Relaxed structures from a DFT study of one In atom on free-standing monolayer 1H-WSe2 with one Se vacancy in the upper face

They can include metastable forms and reference structures, such as a clean host or a free molecule. Learned potentials proposed many of the starting structures, and made any amorphous part.

A slab (InSe53W27, net moment 1 μB), relaxed in r2SCAN+rVV10:
81
Lattice="14.8463 8.5715 0 -14.8463 8.5715 0 0 0 17" pbc="T T F"
Se 14.824 8.56 6.231
Se -1.669 2.878 6.334
Se 1.657 14.26 6.335
Se 1.649 2.824 6.378
Se -4.956 2.861 6.394
Se 4.943 2.854 6.415
Se -9.89 5.711 6.39
Se -6.601 5.721 6.407
Se -3.308 5.726 6.4
Se 0 5.723 6.39
Se 3.3 5.7 6.414
Se 6.599 5.71 6.42
Se 9.904 5.719 6.403
Se -11.576 8.588 6.378
Se -8.26 8.581 6.413
Se -4.956 8.582 6.418
Se -1.654 8.577 6.407
Se 1.653 8.567 6.408
Se 4.953 8.561 6.418
Se 8.252 8.571 6.408
Se 11.552 8.585 6.359
Se -6.602 11.433 6.421
Se -3.297 11.434 6.408
Se 0 11.422 6.395
Se 3.303 11.416 6.4
Se 6.6 11.423 6.407
Se -1.635 14.285 6.36
W -1.563 0.976 7.952
W -3.295 3.804 8.049
W -0.016 3.788 8.026
W 11.583 6.689 8.034
W -13.335 9.442 7.991
W 1.647 12.389 8.05
W 3.273 15.235 8.026
W 0.066 15.305 7.952
W -6.598 3.813 8.069
W 3.281 3.784 8.07
W 6.592 3.807 8.087
W -8.257 6.669 8.07
W -4.952 6.67 8.076
W -1.651 6.665 8.064
W 1.647 6.658 8.07
W 4.946 6.656 8.084
W 8.26 6.669 8.076
W -9.929 9.522 8.07
W -6.609 9.528 8.084
W -3.298 9.533 8.079
W 0.002 9.523 8.07
W 3.3 9.52 8.076
W 6.606 9.521 8.078
W 9.918 9.532 8.053
W -4.941 12.391 8.076
W -1.633 12.396 8.054
W 4.946 12.381 8.064
Se -1.617 2.812 9.696
Se 1.579 2.77 9.69
Se 4.927 2.845 9.743
Se -4.937 2.856 9.724
Se -6.606 5.717 9.737
Se -3.294 5.702 9.729
Se -0.005 5.685 9.716
Se 3.283 5.691 9.74
Se 6.606 5.715 9.747
Se 9.939 5.739 9.724
Se -11.657 8.553 9.69
Se -8.277 8.57 9.74
Se -4.95 8.576 9.744
Se -1.647 8.569 9.736
Se 1.647 8.565 9.738
Se 4.951 8.569 9.744
Se 8.278 8.577 9.735
Se 11.655 8.599 9.673
Se -6.594 11.436 9.747
Se 0.005 11.441 9.725
Se 3.291 11.44 9.729
Se 6.597 11.433 9.736
Se -3.28 11.453 9.736
Se 1.628 14.338 9.696
Se 4.921 14.297 9.716
Se -1.572 14.368 9.673
In 14.802 8.547 10.769

A slab (InSe53W27, net moment 1 μB), relaxed in r2SCAN+rVV10:
81
Lattice="14.8463 8.5715 0 -14.8463 8.5715 0 0 0 17" pbc="T T F"
Se -0.001 17.139 6.228
Se -1.657 14.286 6.335
Se 1.655 14.287 6.336
Se -4.949 2.879 6.408
Se -1.662 2.875 6.352
Se 1.659 2.874 6.352
Se 4.947 2.879 6.408
Se -9.9 5.741 6.398
Se -6.605 5.738 6.416
Se -3.309 5.735 6.404
Se 3.307 5.735 6.404
Se 6.602 5.738 6.415
Se 9.898 5.741 6.398
Se -0.001 5.752 6.381
Se -11.58 8.614 6.379
Se -8.264 8.599 6.413
Se -4.962 8.593 6.416
Se -1.659 8.595 6.399
Se 1.656 8.595 6.399
Se 4.96 8.594 6.416
Se 8.262 8.599 6.413
Se 11.579 8.614 6.379
Se -3.308 11.445 6.399
Se -0.001 11.441 6.384
Se 3.305 11.446 6.399
Se -6.605 11.451 6.415
Se 6.603 11.451 6.415
W -0.003 15.296 7.939
W -1.501 0.974 7.974
W 1.501 0.973 7.974
W -0.001 3.82 8.02
W -11.586 6.695 8.03
W 11.585 6.695 8.03
W -1.643 12.409 8.042
W 1.64 12.41 8.042
W -6.595 3.833 8.08
W -3.286 3.819 8.06
W 3.284 3.818 8.06
W 6.592 3.833 8.08
W -8.263 6.693 8.075
W -4.952 6.687 8.079
W -1.651 6.687 8.06
W 1.649 6.687 8.06
W 4.95 6.687 8.079
W 8.261 6.693 8.075
W -6.613 9.547 8.082
W -3.303 9.548 8.072
W -0.001 9.544 8.06
W 3.301 9.548 8.072
W 6.611 9.547 8.082
W -9.93 9.552 8.065
W 9.928 9.552 8.065
W -4.945 12.41 8.069
W 4.943 12.41 8.069
Se -1.59 2.832 9.698
Se 1.587 2.83 9.698
Se -4.93 2.875 9.736
Se 4.927 2.875 9.736
Se -6.608 5.74 9.744
Se -3.289 5.723 9.731
Se -0.001 5.716 9.71
Se 3.287 5.723 9.731
Se 6.605 5.74 9.744
Se -9.938 5.755 9.721
Se 9.935 5.755 9.72
Se -11.679 8.605 9.674
Se -8.283 8.597 9.741
Se -4.953 8.596 9.743
Se -1.648 8.591 9.729
Se 1.646 8.591 9.729
Se 4.951 8.596 9.742
Se 8.281 8.597 9.741
Se 11.678 8.605 9.673
Se -6.596 11.458 9.742
Se -3.286 11.466 9.727
Se -0.001 11.459 9.715
Se 3.283 11.467 9.727
Se 6.594 11.458 9.742
Se -1.599 14.361 9.681
Se 1.596 14.362 9.681
In 0 17.118 10.772

A slab (InSe53W27, net moment 1 μB), relaxed in r2SCAN+rVV10:
81
Lattice="14.8463 8.5715 0 -14.8463 8.5715 0 0 0 17" pbc="T T F"
In 13.094 9.521 5.651
Se 0.035 17.094 7.764
Se -1.661 2.895 7.93
Se 1.675 2.853 7.935
Se -1.661 14.238 7.903
Se 1.66 14.251 7.916
Se -4.966 2.868 7.99
Se 4.954 2.859 8.007
Se -9.897 5.718 7.992
Se -6.608 5.721 8.018
Se -3.314 5.724 8.002
Se 0.008 5.745 7.975
Se 3.31 5.716 8.006
Se 6.599 5.715 8.021
Se -11.572 8.6 7.969
Se -8.262 8.576 8.014
Se -4.964 8.572 8.023
Se -1.659 8.573 8.006
Se 1.659 8.577 8.007
Se 4.955 8.571 8.023
Se 8.247 8.575 8.006
Se 11.548 8.574 7.967
Se -6.608 11.423 8.02
Se -3.312 11.414 8
Se 0.001 11.41 7.983
Se 3.306 11.421 8.001
Se 6.595 11.429 8.017
Se -4.96 14.275 7.987
W -1.474 0.962 9.52
W -0.01 15.273 9.491
W 1.486 0.944 9.552
W -3.298 3.795 9.645
W 0.012 3.804 9.598
W 9.915 9.541 9.647
W -1.641 12.386 9.634
W 1.639 12.391 9.638
W -3.255 15.218 9.605
W 3.257 15.25 9.612
W -6.597 3.812 9.676
W 3.286 3.794 9.655
W 6.592 3.809 9.684
W -8.267 6.672 9.676
W -4.954 6.664 9.683
W -1.649 6.66 9.659
W 1.652 6.665 9.663
W 4.948 6.664 9.685
W 8.264 6.672 9.671
W -9.929 9.53 9.662
W -6.616 9.522 9.689
W -3.304 9.524 9.678
W -0.001 9.522 9.665
W 3.301 9.53 9.68
W 6.609 9.524 9.684
W -4.947 12.384 9.668
W 4.938 12.391 9.669
Se 11.713 8.59 11.217
Se -4.925 2.848 11.329
Se -1.575 2.778 11.263
Se 1.576 2.779 11.279
Se 4.921 2.849 11.337
Se -6.612 5.715 11.344
Se -3.287 5.687 11.327
Se 0.002 5.681 11.305
Se 3.284 5.692 11.335
Se 6.611 5.719 11.345
Se -11.706 8.588 11.256
Se -8.292 8.573 11.345
Se -4.954 8.571 11.349
Se -1.647 8.563 11.333
Se 1.646 8.569 11.336
Se 4.952 8.575 11.349
Se 8.292 8.578 11.336
Se -6.596 11.435 11.347
Se -0.002 11.446 11.314
Se 6.593 11.439 11.341
Se -3.281 11.45 11.327
Se 3.277 11.455 11.331
Se -4.898 14.309 11.311
Se 4.893 14.313 11.315
Se -1.578 14.361 11.255
Se 1.571 14.372 11.252

A slab (InSe53W27, net moment 1 μB), relaxed in r2SCAN+rVV10:
81
Lattice="14.8463 8.5715 0 -14.8463 8.5715 0 0 0 17" pbc="T T F"
In 13.028 7.547 5.619
Se -0.005 17.137 7.8
Se -1.667 2.887 7.947
Se 1.667 14.26 7.942
Se 1.66 2.837 7.995
Se -4.964 2.876 8.026
Se 4.947 2.862 8.044
Se -9.887 5.718 8.019
Se -6.602 5.726 8.047
Se -3.309 5.725 8.037
Se 0.003 5.735 8.016
Se 3.3 5.71 8.044
Se 9.89 5.718 8.018
Se -11.571 8.603 8.001
Se -8.259 8.582 8.046
Se -1.656 8.576 8.042
Se 1.655 8.572 8.043
Se 8.237 8.579 8.036
Se 11.548 8.604 7.996
Se -3.307 11.421 8.033
Se 0.004 11.412 8.02
Se 3.303 11.423 8.035
Se 6.596 11.431 8.046
Se -1.639 14.268 7.978
Se 6.593 5.717 8.055
Se -4.96 8.577 8.055
Se 4.947 8.57 8.056
Se -6.606 11.431 8.054
W 0.065 15.318 9.538
W 1.494 0.89 9.603
W -1.519 0.985 9.553
W -0.011 3.795 9.64
W 11.575 6.683 9.644
W 3.269 15.247 9.642
W -6.599 3.818 9.706
W -3.288 3.797 9.678
W 3.283 3.791 9.696
W 6.591 3.812 9.718
W -8.26 6.676 9.706
W -4.951 6.669 9.715
W -1.649 6.664 9.697
W 1.647 6.662 9.702
W 4.942 6.664 9.72
W 8.26 6.678 9.702
W -9.928 9.53 9.697
W -6.611 9.527 9.72
W -3.302 9.532 9.712
W 0.001 9.527 9.701
W 3.296 9.53 9.713
W 6.602 9.526 9.714
W 9.901 9.545 9.68
W -4.94 12.395 9.7
W -1.637 12.38 9.674
W 1.639 12.402 9.673
W 4.941 12.393 9.699
Se -1.591 2.783 11.312
Se 1.572 2.758 11.308
Se -9.941 5.741 11.346
Se -0.003 5.678 11.344
Se 9.947 5.748 11.345
Se -11.688 8.573 11.301
Se 11.686 8.608 11.264
Se -1.559 14.384 11.266
Se 1.599 14.378 11.303
Se 4.923 2.849 11.374
Se -4.931 2.855 11.358
Se -6.609 5.72 11.376
Se -3.287 5.692 11.362
Se 3.28 5.691 11.374
Se 6.608 5.722 11.377
Se -8.286 8.577 11.376
Se -4.952 8.577 11.381
Se -1.647 8.569 11.369
Se 1.644 8.569 11.372
Se 4.947 8.576 11.381
Se 8.281 8.582 11.369
Se -6.592 11.442 11.376
Se 6.592 11.441 11.371
Se -3.279 11.458 11.364
Se 0.001 11.452 11.353
Se 3.279 11.459 11.361

A slab (InSe53W27, net moment 1 μB), relaxed in r2SCAN+rVV10:
81
Lattice="14.8463 8.5715 0 -14.8463 8.5715 0 0 0 17" pbc="T T F"
In -0.056 15.171 5.649
Se -0.026 0.07 7.768
Se -1.676 2.912 7.916
Se -11.549 8.623 7.945
Se 11.509 8.615 7.912
Se 1.684 14.273 7.92
Se 1.659 2.848 7.971
Se -4.964 2.893 7.986
Se 4.95 2.885 8.011
Se -9.868 5.733 7.978
Se -6.591 5.746 8.009
Se 0.002 5.742 7.992
Se 3.296 5.724 8.017
Se 6.589 5.734 8.023
Se 9.884 5.738 7.989
Se -3.305 5.75 8.002
Se -8.246 8.606 8.009
Se -4.95 8.603 8.025
Se -1.653 8.594 8.016
Se 1.652 8.584 8.017
Se 4.944 8.582 8.024
Se 8.232 8.594 8.002
Se -3.3 11.45 8.006
Se 0 11.431 7.987
Se 3.303 11.433 8.002
Se 6.597 11.446 8.008
Se -6.6 11.455 8.024
Se -1.654 14.305 7.96
W -1.608 0.969 9.498
W 0.099 15.385 9.509
W -3.295 3.823 9.641
W -0.013 3.797 9.613
W -11.552 6.702 9.6
W 11.556 6.74 9.607
W -13.307 9.426 9.56
W 9.908 9.555 9.637
W -1.627 12.41 9.645
W 1.638 12.412 9.642
W -6.6 3.836 9.668
W 3.285 3.805 9.666
W 6.593 3.831 9.687
W -8.25 6.695 9.666
W -4.945 6.691 9.682
W -1.648 6.68 9.67
W 1.644 6.674 9.677
W 4.939 6.678 9.691
W 8.253 6.693 9.671
W -9.921 9.546 9.659
W 0.003 9.548 9.674
W 3.296 9.544 9.683
W 6.598 9.545 9.68
W -6.604 9.55 9.688
W -3.296 9.558 9.684
W -4.936 12.419 9.672
W 4.943 12.41 9.66
Se -1.548 14.439 11.214
Se 1.578 2.745 11.264
Se -1.612 2.781 11.261
Se -4.934 2.873 11.317
Se 4.926 2.863 11.341
Se -6.604 5.739 11.339
Se -3.288 5.71 11.332
Se -0.005 5.683 11.316
Se 3.278 5.702 11.347
Se 6.606 5.739 11.349
Se -9.928 5.758 11.306
Se 9.945 5.773 11.313
Se -11.662 8.574 11.276
Se -8.278 8.595 11.338
Se -1.644 8.589 11.341
Se 1.643 8.585 11.344
Se 8.278 8.602 11.33
Se 11.656 8.626 11.253
Se -6.589 11.463 11.347
Se -3.272 11.488 11.335
Se 0.003 11.478 11.326
Se 3.282 11.477 11.327
Se 6.592 11.46 11.334
Se 1.616 14.406 11.263
Se -4.946 8.599 11.35
Se 4.947 8.592 11.351

A slab (InSe53W27, net moment 1 μB), relaxed in r2SCAN+rVV10:
81
Lattice="14.8463 8.5715 0 -14.8463 8.5715 0 0 0 17" pbc="T T F"
In 0.009 2.082 5.619
Se -0.003 0.005 7.801
Se -11.515 8.569 7.944
Se 11.511 8.569 7.943
Se -1.676 2.849 7.985
Se 1.673 2.845 7.99
Se -6.598 5.716 8.043
Se -3.308 5.722 8.033
Se -0.001 5.717 8.018
Se 3.305 5.72 8.034
Se 6.595 5.715 8.044
Se -8.239 8.572 8.036
Se 8.236 8.571 8.035
Se -9.879 11.432 8.023
Se -6.592 11.423 8.045
Se -3.29 11.43 8.044
Se -0.001 11.426 8.043
Se 3.288 11.429 8.044
Se 6.59 11.423 8.044
Se 9.876 11.432 8.021
Se -4.958 14.273 8.017
Se -1.619 14.288 7.999
Se 1.618 14.287 7.998
Se 4.957 14.272 8.016
Se -4.945 8.575 8.054
Se -1.65 8.574 8.054
Se 1.648 8.573 8.054
Se 4.942 8.574 8.054
W -13.234 9.405 9.546
W 13.228 9.413 9.543
W -0.003 3.775 9.644
W -11.563 6.685 9.64
W 11.562 6.686 9.64
W 0.003 15.402 9.604
W -3.313 3.797 9.676
W 3.31 3.796 9.678
W -1.649 6.65 9.701
W 1.646 6.649 9.701
W -8.258 6.666 9.697
W -4.946 6.663 9.712
W 4.943 6.662 9.713
W 8.256 6.666 9.697
W -9.919 9.52 9.676
W -6.601 9.523 9.713
W -3.296 9.531 9.719
W -0.001 9.528 9.717
W 3.294 9.53 9.719
W 6.599 9.522 9.713
W 9.915 9.521 9.675
W -8.246 12.376 9.704
W -4.941 12.385 9.703
W -1.636 12.403 9.696
W 1.634 12.403 9.696
W 4.939 12.385 9.703
W 8.243 12.377 9.702
Se -1.614 2.724 11.265
Se 1.609 2.721 11.264
Se -0.002 5.653 11.345
Se 9.934 5.735 11.344
Se -11.647 8.561 11.309
Se 11.645 8.564 11.307
Se 4.911 14.306 11.344
Se -1.59 14.404 11.304
Se 1.591 14.402 11.306
Se -6.608 5.712 11.369
Se -3.289 5.68 11.366
Se 3.287 5.68 11.367
Se 6.606 5.712 11.369
Se -8.28 8.572 11.361
Se -4.949 8.57 11.381
Se -1.648 8.558 11.376
Se 1.645 8.558 11.376
Se 4.947 8.569 11.381
Se 8.277 8.572 11.36
Se -9.913 11.414 11.356
Se -6.594 11.433 11.374
Se 6.592 11.433 11.373
Se 9.911 11.415 11.354
Se -3.283 11.457 11.374
Se -0.001 11.454 11.373
Se 3.281 11.456 11.374

A slab (InSe53W27, net moment 1 μB), relaxed in r2SCAN+rVV10:
81
Lattice="14.8463 8.5715 0 -14.8463 8.5715 0 0 0 17" pbc="T T F"
Se -0.08 17.092 5.256
In -0.007 17.138 7.593
Se -1.643 2.826 8.372
Se 1.603 2.782 8.386
Se 4.932 2.848 8.411
Se -4.945 2.858 8.414
Se -6.602 5.719 8.418
Se -3.301 5.709 8.414
Se -0.004 5.711 8.401
Se 3.289 5.689 8.413
Se 6.603 5.713 8.418
Se 9.924 5.73 8.407
Se -11.639 8.57 8.388
Se -8.276 8.576 8.413
Se -4.953 8.58 8.424
Se -1.652 8.575 8.419
Se 1.652 8.567 8.418
Se 4.954 8.564 8.424
Se 8.277 8.577 8.416
Se 11.637 8.606 8.4
Se -6.597 11.434 8.418
Se 0.002 11.431 8.414
Se 3.293 11.43 8.414
Se 6.6 11.426 8.419
Se -3.281 11.451 8.416
Se -1.576 14.345 8.399
Se 1.624 14.307 8.373
Se 4.943 14.284 8.401
W 1.392 0.809 10.002
W -1.439 0.931 10.023
W -0.019 3.776 10.044
W 11.606 6.7 10.048
W 3.259 15.239 10.045
W 0.083 15.427 10.024
W -6.596 3.811 10.082
W -3.286 3.792 10.073
W 3.264 3.766 10.067
W 6.589 3.804 10.078
W 4.943 6.65 10.082
W -8.265 6.67 10.075
W -4.948 6.666 10.083
W -1.65 6.659 10.077
W 1.644 6.651 10.075
W 8.269 6.671 10.076
W -9.954 9.516 10.068
W -6.617 9.527 10.082
W -3.295 9.54 10.084
W 0.002 9.525 10.082
W 3.299 9.525 10.083
W 6.615 9.519 10.083
W 9.944 9.531 10.075
W -4.935 12.397 10.076
W -1.621 12.416 10.075
W 1.64 12.401 10.073
W 4.942 12.385 10.077
Se 1.572 2.721 11.691
Se -1.61 2.775 11.716
Se 4.917 2.839 11.733
Se -4.934 2.852 11.741
Se -6.608 5.72 11.744
Se -3.293 5.699 11.743
Se -0.003 5.681 11.73
Se 3.281 5.674 11.738
Se 6.607 5.712 11.74
Se 9.947 5.743 11.726
Se -11.706 8.573 11.69
Se -8.293 8.577 11.738
Se -4.955 8.581 11.744
Se -1.65 8.569 11.745
Se 1.65 8.561 11.744
Se 4.954 8.562 11.743
Se 8.289 8.574 11.741
Se 11.692 8.594 11.697
Se -6.597 11.438 11.74
Se 0.003 11.443 11.742
Se 3.289 11.442 11.743
Se 6.597 11.43 11.744
Se -3.277 11.462 11.741
Se 4.918 14.301 11.73
Se -1.559 14.398 11.698
Se 1.598 14.36 11.716
